Relaxed structures from a DFT study of SiH4 adsorbed on GaAs(100)-(2×2), ending in As-S pairs

They can include metastable forms and reference structures, such as a clean host or a free molecule. Learned potentials proposed many of the starting structures, and made any amorphous part.

A slab (As36Ga32H8S4Si), relaxed in r2SCAN+rVV10 with the first 36 atoms held:
81
Lattice="11.2952 0 0 0 11.2952 0 0 0 30" pbc="T T F"
H 3.928 4 5
H 10.191 4.471 5
H 9.575 9.648 5
H 4.544 10.119 5
As 6.583 0.917 6.046
As 1.889 1.906 6.046
As 0.935 6.565 6.046
As 7.536 7.554 6.046
As 3.643 3.648 6.442
As 10.476 4.823 6.442
As 9.291 9.296 6.442
As 4.828 10.471 6.442
Ga 2.82 0.202 7.57
Ga 5.652 2.622 7.57
Ga 0.201 2.829 7.589
Ga 2.623 5.642 7.589
Ga 8.467 5.849 7.57
Ga 0.004 8.27 7.57
Ga 5.848 8.477 7.589
Ga 8.271 11.29 7.589
As 9.883 1.412 8.9
As 7.059 4.236 8.859
As 4.236 7.059 8.9
As 1.412 9.883 8.859
As 4.236 1.412 9.121
As 9.883 7.059 9.121
As 1.412 4.236 9.159
As 7.059 9.883 9.159
Ga 0 0 10.432
Ga 5.648 0 10.432
Ga 2.824 2.824 10.432
Ga 8.471 2.824 10.432
Ga 0 5.648 10.432
Ga 5.648 5.648 10.432
Ga 2.824 8.471 10.432
Ga 8.471 8.471 10.432
As 1.456 1.36 11.845
As 7.015 1.464 11.845
As 4.301 4.178 11.844
As 9.818 4.294 11.842
As 7.103 7.007 11.846
As 1.368 7.111 11.845
As 9.949 9.825 11.843
As 4.17 9.941 11.841
Ga 8.495 0 13.086
Ga 11.273 2.826 13.085
Ga 2.847 5.648 13.088
Ga 5.621 8.47 13.087
Ga 5.663 2.834 13.427
Ga 8.459 5.638 13.426
Ga 0.018 8.483 13.425
Ga 2.807 11.28 13.424
As 9.886 1.412 14.424
As 1.411 4.237 14.395
As 4.231 7.064 14.431
As 7.059 9.882 14.392
As 4.234 1.407 14.905
As 7.062 4.236 14.94
As 9.887 7.059 14.91
As 1.413 9.882 14.942
Ga 11.187 0.234 16.075
Ga 8.587 2.593 16.073
Ga 2.592 2.934 16.05
Ga 0.235 5.534 16.059
Ga 5.537 5.879 16.072
Ga 2.933 8.239 16.09
Ga 8.237 8.583 16.051
Ga 5.879 11.178 16.051
S 10.434 3.696 17.225
S 3.703 4.761 17.212
S 4.789 9.339 17.232
S 9.325 10.434 17.215
As 7.678 0.783 17.574
As 0.786 2.047 17.58
As 2.049 6.403 17.591
As 6.439 7.691 17.578
H 1.452 10.241 18.392
H 0.067 8.286 18.603
Si 0.771 9.35 19.371
H 11.089 10.132 20.16
H 1.79 8.736 20.252

A slab (As36Ga32H8S4Si), relaxed in r2SCAN+rVV10 with the first 36 atoms held:
81
Lattice="11.2952 0 0 0 11.2952 0 0 0 30" pbc="T T F"
H 3.928 4 5
H 10.191 4.471 5
H 9.575 9.648 5
H 4.544 10.119 5
As 6.583 0.917 6.046
As 1.889 1.906 6.046
As 0.935 6.565 6.046
As 7.536 7.554 6.046
As 3.643 3.648 6.442
As 10.476 4.823 6.442
As 9.291 9.296 6.442
As 4.828 10.471 6.442
Ga 2.82 0.202 7.57
Ga 5.652 2.622 7.57
Ga 0.201 2.829 7.589
Ga 2.623 5.642 7.589
Ga 8.467 5.849 7.57
Ga 0.004 8.27 7.57
Ga 5.848 8.477 7.589
Ga 8.271 11.29 7.589
As 9.883 1.412 8.9
As 7.059 4.236 8.859
As 4.236 7.059 8.9
As 1.412 9.883 8.859
As 4.236 1.412 9.121
As 9.883 7.059 9.121
As 1.412 4.236 9.159
As 7.059 9.883 9.159
Ga 0 0 10.432
Ga 5.648 0 10.432
Ga 2.824 2.824 10.432
Ga 8.471 2.824 10.432
Ga 0 5.648 10.432
Ga 5.648 5.648 10.432
Ga 2.824 8.471 10.432
Ga 8.471 8.471 10.432
As 1.456 1.36 11.846
As 7.016 1.463 11.845
As 4.302 4.178 11.843
As 9.818 4.293 11.841
As 7.104 7.008 11.845
As 1.368 7.112 11.845
As 9.949 9.826 11.844
As 4.17 9.942 11.842
Ga 8.495 0 13.088
Ga 11.269 2.822 13.087
Ga 2.847 5.648 13.086
Ga 5.625 8.474 13.085
Ga 5.665 2.835 13.426
Ga 8.454 5.633 13.424
Ga 0.015 8.482 13.427
Ga 2.811 11.286 13.426
As 9.878 1.416 14.431
As 1.411 4.234 14.392
As 4.238 7.06 14.424
As 7.059 9.885 14.395
As 4.239 1.412 14.91
As 7.06 4.234 14.942
As 9.882 7.055 14.905
As 1.415 9.884 14.94
Ga 11.185 0.232 16.072
Ga 8.581 2.591 16.09
Ga 2.589 2.935 16.051
Ga 0.231 5.531 16.051
Ga 5.539 5.882 16.075
Ga 2.939 8.241 16.073
Ga 8.24 8.581 16.05
Ga 5.882 11.182 16.059
S 10.436 3.692 17.232
S 3.677 4.787 17.215
S 4.785 9.344 17.225
S 9.35 10.408 17.212
As 7.696 0.755 17.59
As 0.791 2.044 17.578
As 2.03 6.431 17.574
As 6.434 7.695 17.58
H 7.083 4.589 18.403
H 5.706 2.626 18.591
Si 6.402 3.687 19.371
H 5.418 4.457 20.162
H 7.419 3.07 20.252

A slab (As36Ga32H8S4Si), relaxed in r2SCAN+rVV10 with the first 36 atoms held:
81
Lattice="11.2952 0 0 0 11.2952 0 0 0 30" pbc="T T F"
H 3.928 4 5
H 10.191 4.471 5
H 9.575 9.648 5
H 4.544 10.119 5
As 6.583 0.917 6.046
As 1.889 1.906 6.046
As 0.935 6.565 6.046
As 7.536 7.554 6.046
As 3.643 3.648 6.442
As 10.476 4.823 6.442
As 9.291 9.296 6.442
As 4.828 10.471 6.442
Ga 2.82 0.202 7.57
Ga 5.652 2.622 7.57
Ga 0.201 2.829 7.589
Ga 2.623 5.642 7.589
Ga 8.467 5.849 7.57
Ga 0.004 8.27 7.57
Ga 5.848 8.477 7.589
Ga 8.271 11.29 7.589
As 9.883 1.412 8.9
As 7.059 4.236 8.859
As 4.236 7.059 8.9
As 1.412 9.883 8.859
As 4.236 1.412 9.121
As 9.883 7.059 9.121
As 1.412 4.236 9.159
As 7.059 9.883 9.159
Ga 0 0 10.432
Ga 5.648 0 10.432
Ga 2.824 2.824 10.432
Ga 8.471 2.824 10.432
Ga 0 5.648 10.432
Ga 5.648 5.648 10.432
Ga 2.824 8.471 10.432
Ga 8.471 8.471 10.432
As 1.455 1.361 11.845
As 7.016 1.464 11.845
As 4.301 4.179 11.844
As 9.817 4.295 11.841
As 7.103 7.008 11.845
As 1.367 7.112 11.846
As 9.95 9.825 11.844
As 4.169 9.941 11.841
Ga 8.496 0 13.086
Ga 11.272 2.828 13.086
Ga 2.847 5.648 13.087
Ga 5.622 8.472 13.085
Ga 5.664 2.836 13.426
Ga 8.459 5.639 13.425
Ga 0.015 8.482 13.43
Ga 2.805 11.282 13.424
As 9.886 1.413 14.427
As 1.409 4.241 14.397
As 4.232 7.063 14.429
As 7.061 9.88 14.391
As 4.233 1.409 14.9
As 7.064 4.238 14.939
As 9.884 7.059 14.913
As 1.413 9.882 14.947
Ga 2.595 2.936 16.047
Ga 5.878 11.182 16.044
Ga 11.186 0.237 16.078
Ga 8.588 2.596 16.076
Ga 0.238 5.538 16.067
Ga 5.538 5.878 16.072
Ga 2.933 8.235 16.087
Ga 8.236 8.583 16.055
S 10.436 3.695 17.233
S 3.711 4.754 17.207
S 4.781 9.347 17.222
S 9.319 10.44 17.212
As 7.672 0.786 17.57
As 0.795 2.05 17.578
As 2.062 6.403 17.595
As 6.428 7.7 17.578
H 0.23 8.367 18.223
H 9.376 7.533 18.915
Si 10.669 8.07 19.41
H 0.042 7.045 20.245
H 10.463 9.313 20.186
